Relaxed structures from a DFT study of a free-standing (100) film of 6 cation layers cut from rutile (P42/mnm) SnO2; 2×1 cell, with 1 NH3 taken up on each face per 30 Å² cell

They can include metastable forms, forms that only their symmetry keeps from distorting, and reference structures, such as a clean host or a free molecule. Many lattices were held, and may come from another functional. Learned potentials proposed many of the starting structures, and made any amorphous part.

A film (6 H, 2 N, 24 O and 12 Sn atoms), relaxed in r2SCAN+rVV10:
44
Lattice="6.4011 0 0 0 4.7479 0 0 0 30.9" pbc="T T F"
H 3.2 1.304 7.02
N 3.2 1.705 7.952
H 2.378 2.324 8.052
H 4.021 2.324 8.053
O 1.579 3.992 8.489
O 4.82 3.991 8.489
Sn 3.2 0.063 9.442
Sn 6.4 4.637 9.536
O 1.557 1.03 10.361
O 4.842 1.03 10.361
O 3.2 3.348 10.948
O 6.4 3.34 11.047
Sn 1.608 2.383 11.891
Sn 4.791 2.383 11.89
O 3.2 1.438 12.786
O 6.4 1.451 12.809
O 1.607 3.821 13.354
O 4.793 3.821 13.355
Sn 3.2 0.007 14.269
Sn 6.4 0.006 14.259
O 1.6 0.937 15.173
O 4.799 0.94 15.177
O 0 3.313 15.722
O 3.199 3.311 15.726
Sn 1.599 2.381 16.631
Sn 4.801 2.38 16.641
O 0.007 1.447 17.545
O 3.193 1.447 17.546
O 1.599 3.812 18.114
O 4.801 3.825 18.091
Sn 0.008 0.009 19.009
Sn 3.191 0.009 19.009
O 4.8 0.967 19.853
O 1.6 0.974 19.952
O 3.242 3.404 20.538
O 6.359 3.404 20.539
Sn 4.8 2.263 21.363
Sn 1.6 2.437 21.458
O 3.22 1.617 22.411
O 6.38 1.617 22.411
H 0.778 4.698 22.848
H 2.421 4.698 22.848
N 1.6 4.078 22.948
H 1.599 3.677 23.88
